Relaxed surfaces of ZrNF (P4/nmm)

Miller indices refer to the conventional cell with roughly a = 3.9 Å, c = 5.2 Å. A slab's termination, or an adsorbate's site, needn't be the most stable one. Unless it was free, the lattice is the bulk crystal's, which may come from another functional.

A (001) slab (6 F, 6 N and 6 Zr atoms), relaxed in r2SCAN+rVV10:
18
Lattice="3.8693 0 0 0 3.8693 0 0 0 31.0241" pbc="T T F"
F 0.967 0.967 7.525
Zr 0.967 0.967 9.434
N 2.902 0.967 10.303
N 0.967 2.902 10.303
Zr 2.902 2.902 11.194
F 0.967 0.967 12.605
F 2.902 2.902 13.217
Zr 0.967 0.967 14.628
N 2.902 0.967 15.512
N 0.967 2.902 15.512
Zr 2.902 2.902 16.396
F 0.967 0.967 17.807
F 2.902 2.902 18.419
Zr 0.967 0.967 19.83
N 2.902 0.967 20.721
N 0.967 2.902 20.721
Zr 2.902 2.902 21.59
F 2.902 2.902 23.5

A (001) slab (8 F, 8 N and 8 Zr atoms), relaxed in r2SCAN+rVV10 with the first 10 atoms held:
24
Lattice="3.8693 0 0 0 3.8693 0 0 0 36.1753" pbc="T T F"
Zr 0.967 0.967 14.652
N 2.902 0.967 15.512
N 0.967 2.902 15.512
Zr 2.902 2.902 16.372
F 0.967 0.967 17.802
F 2.902 2.902 18.373
Zr 0.967 0.967 19.803
N 2.902 0.967 20.663
N 0.967 2.902 20.663
Zr 2.902 2.902 21.523
F 0.967 0.967 7.548
Zr 0.967 0.967 9.457
N 2.902 0.967 10.327
N 0.967 2.902 10.327
Zr 2.902 2.902 11.216
F 0.967 0.967 12.629
F 2.902 2.902 13.239
F 0.967 0.967 22.936
F 2.902 2.902 23.546
Zr 0.967 0.967 24.959
N 2.902 0.967 25.849
N 0.967 2.902 25.849
Zr 2.902 2.902 26.718
F 2.902 2.902 28.627
